Relaxed point defects in GeZn3N2O2 (Pmc21)

Each is one defect in a periodic cell, named by the atoms that it adds and removes. Nearby atoms may have rearranged, and its site needn't be the most stable one. Unless it was free, the lattice is the bulk crystal's, which may come from another functional.

O in place of one N atom (Ge24N47O49Zn72, charge +1), relaxed in r2SCAN:
192
Lattice="-9.434 0 -10.4063 -9.434 0 10.4063 -9.434 11.2879 0" pbc="T T T"
N -18.869 10.456 -8.522
O -12.584 4.719 -8.372
O -17.298 7.556 -8.372
O -14.152 7.566 -8.377
N -11.001 1.804 -8.341
Ge -9.434 0.896 -7.881
Zn -14.155 3.713 -7.757
Zn -11.006 3.739 -7.772
Zn -17.283 9.42 -7.804
Zn -15.72 6.57 -7.746
Zn -12.58 6.578 -7.743
O -9.433 0.757 -5.98
N -12.554 0.82 -5.929
N -6.313 0.818 -5.93
O -14.14 3.727 -5.772
O -10.989 3.73 -5.785
O -18.868 6.577 -5.763
O -15.715 6.577 -5.771
O -12.572 6.576 -5.77
N -20.439 9.501 -5.772
N -17.298 9.497 -5.774
N -14.155 9.498 -5.761
Zn -14.16 1.856 -5.184
Zn -11.098 1.913 -5.156
Zn -7.771 1.908 -5.157
Zn -20.447 7.563 -5.154
Zn -17.287 7.56 -5.153
Zn -14.142 7.579 -5.154
Ge -18.867 10.314 -5.177
Ge -22.018 10.392 -5.186
Ge -15.719 10.389 -5.189
Zn -15.716 4.72 -5.139
Zn -12.577 4.728 -5.141
Zn -9.434 4.737 -5.126
Zn -11.006 7.586 -5.147
N -22.01 10.47 -3.324
N -18.868 10.479 -3.338
N -15.726 10.467 -3.326
N -12.58 10.472 -3.326
N -17.295 1.801 -3.155
N -14.149 1.796 -3.16
N -11 1.802 -3.169
N -7.868 1.801 -3.169
N -4.72 1.796 -3.16
O -18.868 4.72 -3.155
O -15.722 4.72 -3.165
O -12.576 4.712 -3.17
O -9.435 4.715 -3.161
O -20.437 7.569 -3.176
O -17.298 7.57 -3.176
O -14.149 7.563 -3.173
O -11.006 7.56 -3.167
Ge -15.725 0.9 -2.594
Ge -12.581 0.9 -2.591
Ge -9.434 0.906 -2.592
Ge -6.287 0.897 -2.592
Ge -3.143 0.902 -2.593
Zn -14.154 3.714 -2.553
Zn -23.588 9.433 -2.582
Zn -20.449 9.431 -2.574
Zn -17.287 9.433 -2.574
Zn -14.146 9.434 -2.582
Zn -11.009 9.434 -2.588
Zn -17.293 3.716 -2.549
Zn -11.007 3.724 -2.533
Zn -7.861 3.722 -2.537
Zn -22.01 6.574 -2.537
Zn -18.867 6.574 -2.532
Zn -15.724 6.577 -2.54
Zn -12.579 6.57 -2.536
Zn -9.436 6.573 -2.526
N -18.867 0.824 -0.718
N -15.724 0.824 -0.723
N -12.576 0.827 -0.727
N -9.433 0.827 -0.731
N -6.292 0.824 -0.727
N -3.144 0.826 -0.722
O -20.441 3.731 -0.561
O -17.295 3.731 -0.561
O -14.151 3.728 -0.571
O -11.003 3.729 -0.562
O -7.863 3.73 -0.564
O -4.722 3.728 -0.571
O -22.009 6.577 -0.566
O -18.868 6.582 -0.562
O -15.725 6.582 -0.567
O -12.58 6.571 -0.564
O -9.435 6.572 -0.556
O -6.285 6.574 -0.565
N -23.587 9.498 -0.558
N -20.44 9.498 -0.558
N -17.296 9.496 -0.558
N -14.148 9.498 -0.558
N -11.004 9.491 -0.556
Zn -17.29 1.862 0.006
Zn -14.151 1.857 0.017
Zn -11.005 1.859 0.023
Zn -7.86 1.86 0.023
Zn -4.72 1.857 0.017
Zn -1.576 1.862 0.006
Zn -23.581 7.58 0.046
Zn -14.148 7.58 0.046
Zn -7.859 7.569 0.05
Ge -25.161 10.391 0.004
Ge -22.013 10.394 0.007
Ge -18.867 10.393 0.007
Ge -15.723 10.392 0.008
Ge -12.576 10.394 0.005
Ge -9.433 10.387 -0.002
Zn -22.02 4.721 0.056
Zn -18.869 4.728 0.059
Zn -15.718 4.728 0.058
Zn -12.579 4.717 0.066
Zn -9.433 4.72 0.078
Zn -6.291 4.721 0.069
Zn -20.442 7.581 0.054
Zn -17.296 7.581 0.057
Zn -11.01 7.573 0.051
N -25.159 10.467 1.875
N -22.013 10.472 1.875
N -18.868 10.472 1.874
N -15.722 10.469 1.876
N -12.578 10.47 1.876
N -14.157 1.796 2.046
N -11.007 1.798 2.046
N -7.86 1.797 2.046
N -4.712 1.796 2.046
O -18.869 4.729 2.034
O -15.724 4.72 2.035
O -12.58 4.71 2.04
O -9.434 4.713 2.048
O -6.291 4.714 2.041
O -20.441 7.566 2.034
O -17.297 7.566 2.036
O -14.148 7.565 2.03
O -11.006 7.558 2.036
N -17.3 1.803 2.066
Ge -15.718 0.891 2.606
Ge -12.578 0.9 2.61
Ge -9.434 0.901 2.613
Ge -6.29 0.898 2.61
Ge -3.15 0.894 2.606
Zn -17.3 3.736 2.636
Zn -14.154 3.713 2.65
Zn -23.579 9.436 2.618
Zn -20.441 9.439 2.62
Zn -17.296 9.438 2.622
Zn -14.154 9.434 2.619
Zn -11.021 9.424 2.605
Zn -11.006 3.712 2.661
Zn -7.861 3.711 2.66
Zn -18.869 6.584 2.673
Zn -15.723 6.579 2.661
Zn -12.582 6.565 2.663
Zn -9.435 6.565 2.672
N -12.584 0.827 4.479
N -9.433 0.828 4.481
N -6.284 0.825 4.479
O -17.313 3.728 4.624
O -14.165 3.727 4.634
O -11.007 3.734 4.641
O -7.858 3.735 4.641
O -18.868 6.579 4.644
O -15.728 6.58 4.636
O -12.582 6.574 4.637
N -20.442 9.498 4.647
N -17.295 9.497 4.648
N -14.146 9.498 4.646
Zn -14.146 1.856 5.222
Zn -11.006 1.86 5.223
Zn -7.86 1.861 5.223
Ge -22.011 10.396 5.211
Ge -18.868 10.396 5.212
Ge -15.725 10.394 5.212
Zn -15.726 4.732 5.266
Zn -12.585 4.715 5.266
Zn -9.433 4.719 5.279
Zn -17.297 7.585 5.263
Zn -14.152 7.578 5.252
N -18.869 10.471 7.083
N -15.722 10.47 7.081
O -15.729 4.715 7.236
O -12.583 4.718 7.241
O -17.298 7.559 7.242
O -14.149 7.563 7.233
N -11.007 1.803 7.251
Ge -9.434 0.903 7.812
Zn -17.295 9.433 7.819
Zn -14.155 3.714 7.853
Zn -11.009 3.719 7.859
Zn -15.722 6.573 7.867
N -17.299 9.488 9.85
